Relaxed point defects in GaSeAs (Pbam)

Each is one defect in a periodic cell, named by the atoms that it adds and removes. Nearby atoms may have rearranged, and its site needn't be the most stable one. Unless it was free, the lattice is the bulk crystal's, which may come from another functional.

One interstitial H atom (As24Ga24HSe24, charge +1), loosely relaxed in r2SCAN+rVV10:
73
Lattice="0 10.2168 0 0 0 11.132 15.4028 0 0" pbc="T T T"
Se 6.01 0.515 0.034
As 1.686 0.859 0.034
Ga 3.949 1.852 0.033
As 9.386 4.269 -0.001
Se 1.737 5.625 0.043
As 6.078 5.964 0.026
Ga 3.814 6.952 0.022
Ga 9.769 1.055 1.842
Se 12.13 1.709 1.84
As 8.307 2.992 1.842
Ga 13.306 5.994 1.84
Se 11.045 6.87 1.842
As 14.488 8.149 1.842
H 0.575 8.243 1.844
As 0.605 2.135 1.889
Se 4.428 3.385 1.894
Ga 2.084 4.06 1.89
As 7.148 7.239 1.887
Se 3.333 8.482 1.89
Ga 5.685 9.178 1.888
Se 6.012 0.512 3.748
As 1.687 0.86 3.734
Ga 3.952 1.849 3.749
Ga 11.635 3.24 3.703
As 9.388 4.264 3.699
Se 13.728 4.578 3.722
Se 1.738 5.624 3.74
As 6.079 5.965 3.739
Ga 11.479 8.408 3.728
Se 9.426 9.717 3.701
Ga 3.814 6.952 3.753
As 13.739 9.456 3.802
Se 11.025 6.842 5.546
Ga 9.757 1.058 5.565
Se 12.121 1.711 5.556
As 0.608 2.124 5.598
As 8.304 3.003 5.552
Se 4.418 3.395 5.602
Ga 2.07 4.064 5.601
Ga 13.371 6.174 5.563
As 7.15 7.239 5.601
As 14.869 8.097 5.565
Se 3.326 8.497 5.603
Ga 5.675 9.17 5.605
As 1.685 0.852 7.449
Ga 11.644 3.27 7.408
As 9.383 4.269 7.414
Se 13.715 4.612 7.41
As 6.076 5.965 7.449
Ga 11.503 8.383 7.41
As 13.779 9.373 7.421
Se 9.435 9.702 7.409
Se 6.01 0.514 7.461
Ga 3.948 1.851 7.453
Se 1.734 5.625 7.457
Ga 3.809 6.956 7.452
Ga 9.759 1.06 9.253
Se 12.121 1.72 9.258
As 0.609 2.123 9.311
As 8.304 3.004 9.267
Se 4.417 3.393 9.313
Ga 2.07 4.064 9.311
Ga 13.373 6.175 9.257
Se 11.027 6.839 9.267
As 7.152 7.238 9.309
As 14.876 8.092 9.258
Se 3.326 8.496 9.309
Ga 5.675 9.167 9.312
As 13.734 9.452 11.025
Ga 11.633 3.247 11.118
Se 13.731 4.575 11.092
Ga 11.475 8.406 11.09
Se 9.424 9.716 11.114

One interstitial H atom (As24Ga24HSe24, charge -1), loosely relaxed in r2SCAN+rVV10:
73
Lattice="0 10.2168 0 0 0 11.132 15.4028 0 0" pbc="T T T"
As 1.584 0.918 0.016
Ga 11.609 3.265 0
As 9.342 4.251 0.004
Se 13.671 4.607 0
Se 1.663 5.659 0.035
As 6.057 5.957 0.023
Ga 3.777 6.911 0.008
Ga 11.481 8.374 -0.001
As 13.748 9.363 0
Se 4.375 3.348 1.795
Ga 2.07 4.053 1.841
Se 3.299 8.492 1.847
Ga 9.741 1.055 1.854
Se 12.093 1.723 1.851
As 0.535 2.177 1.88
As 8.263 2.982 1.855
Ga 13.346 6.171 1.855
Se 10.993 6.832 1.85
As 7.119 7.263 1.868
As 14.823 8.099 1.858
Ga 5.635 9.191 1.852
Se 5.947 0.524 3.713
As 1.635 0.892 3.705
Ga 3.899 1.917 3.708
Ga 11.614 3.265 3.709
As 9.345 4.25 3.716
Se 13.672 4.612 3.708
Se 1.725 5.611 3.712
As 6.04 5.968 3.7
Ga 3.774 6.955 3.707
Ga 11.471 8.373 3.709
As 13.733 9.367 3.715
Se 9.409 9.713 3.708
As 0.537 2.169 5.547
As 7.12 7.256 5.549
Ga 9.739 1.056 5.565
Se 12.091 1.725 5.564
As 8.258 2.98 5.563
Se 4.373 3.344 5.634
Ga 2.067 4.052 5.579
Ga 13.347 6.171 5.563
Se 10.993 6.834 5.564
As 14.825 8.098 5.56
Se 3.303 8.491 5.573
Ga 5.642 9.186 5.571
Se 5.993 0.506 7.432
As 1.579 0.913 7.405
Ga 11.608 3.263 7.424
As 9.339 4.249 7.424
Se 13.668 4.608 7.417
Se 1.661 5.657 7.39
As 6.054 5.957 7.387
Ga 3.775 6.912 7.407
Ga 11.483 8.373 7.424
As 13.749 9.363 7.427
Se 9.418 9.707 7.417
Ga 3.87 1.782 7.727
H 3.7 0.871 9.269
Ga 9.74 1.052 9.273
Se 12.091 1.722 9.276
As 0.527 2.201 9.282
As 8.262 2.98 9.276
Se 4.387 3.7 9.284
Ga 2.005 4.132 9.278
Ga 13.347 6.168 9.276
Se 10.995 6.831 9.275
As 7.128 7.202 9.277
As 14.833 8.091 9.274
Se 3.325 8.426 9.277
Ga 5.672 9.15 9.274
Ga 3.876 1.78 10.826
Se 5.997 0.506 11.122
Se 9.416 9.709 11.128

One interstitial H atom (As24Ga24HSe24, atomic moments summing to 0.6 μB), loosely relaxed in r2SCAN+rVV10:
73
Lattice="0 10.2168 0 0 0 11.132 15.4028 0 0" pbc="T T T"
Se 6.031 0.481 0.024
As 9.378 4.233 0.002
Ga 11.501 8.358 -0.001
As 13.769 9.339 0.003
Ga 3.954 1.784 0.276
H 3.59 0.939 1.841
Se 11.024 6.812 1.849
Ga 9.775 1.028 1.852
Se 12.125 1.707 1.852
As 0.596 2.206 1.852
As 8.305 2.962 1.854
Se 4.491 3.65 1.867
Ga 2.118 4.133 1.858
Ga 13.373 6.142 1.854
As 7.152 7.168 1.859
As 14.85 8.072 1.855
Se 3.346 8.433 1.859
Ga 5.704 9.114 1.858
Ga 3.956 1.805 3.463
Se 6.022 0.485 3.695
As 1.597 0.916 3.704
Ga 11.642 3.247 3.712
As 9.377 4.235 3.717
Se 13.706 4.587 3.711
Se 1.709 5.628 3.739
As 6.08 5.931 3.741
Ga 3.812 6.911 3.721
Ga 11.497 8.354 3.708
As 13.764 9.34 3.715
Se 9.434 9.686 3.704
Se 4.389 3.292 5.519
Ga 9.768 1.03 5.562
Se 12.118 1.706 5.564
As 0.556 2.16 5.582
As 8.298 2.963 5.565
Ga 2.086 4.045 5.562
Ga 13.364 6.147 5.565
Se 11.015 6.815 5.56
As 7.144 7.232 5.584
As 14.844 8.074 5.568
Se 3.311 8.48 5.556
Ga 5.657 9.159 5.563
Se 5.981 0.499 7.418
As 1.633 0.849 7.407
Ga 3.91 1.828 7.428
Ga 11.639 3.247 7.423
As 9.373 4.237 7.427
Se 13.703 4.588 7.416
Se 1.75 5.593 7.428
As 6.051 5.956 7.421
Ga 3.793 6.959 7.427
Ga 11.49 8.356 7.42
As 13.756 9.346 7.422
Se 9.427 9.693 7.418
As 0.553 2.152 9.248
Ga 9.77 1.03 9.277
Se 12.12 1.703 9.274
As 8.298 2.961 9.274
Ga 2.078 4.042 9.292
Ga 13.364 6.147 9.269
Se 11.016 6.816 9.275
As 7.147 7.242 9.258
As 14.844 8.075 9.267
Se 3.316 8.493 9.293
Ga 5.664 9.168 9.278
Se 4.379 3.277 9.357
As 1.581 0.911 11.12
Ga 11.645 3.248 11.131
Se 13.707 4.59 11.123
Se 1.711 5.633 11.114
As 6.083 5.94 11.089
Ga 3.816 6.922 11.12
Se 9.435 9.684 11.131
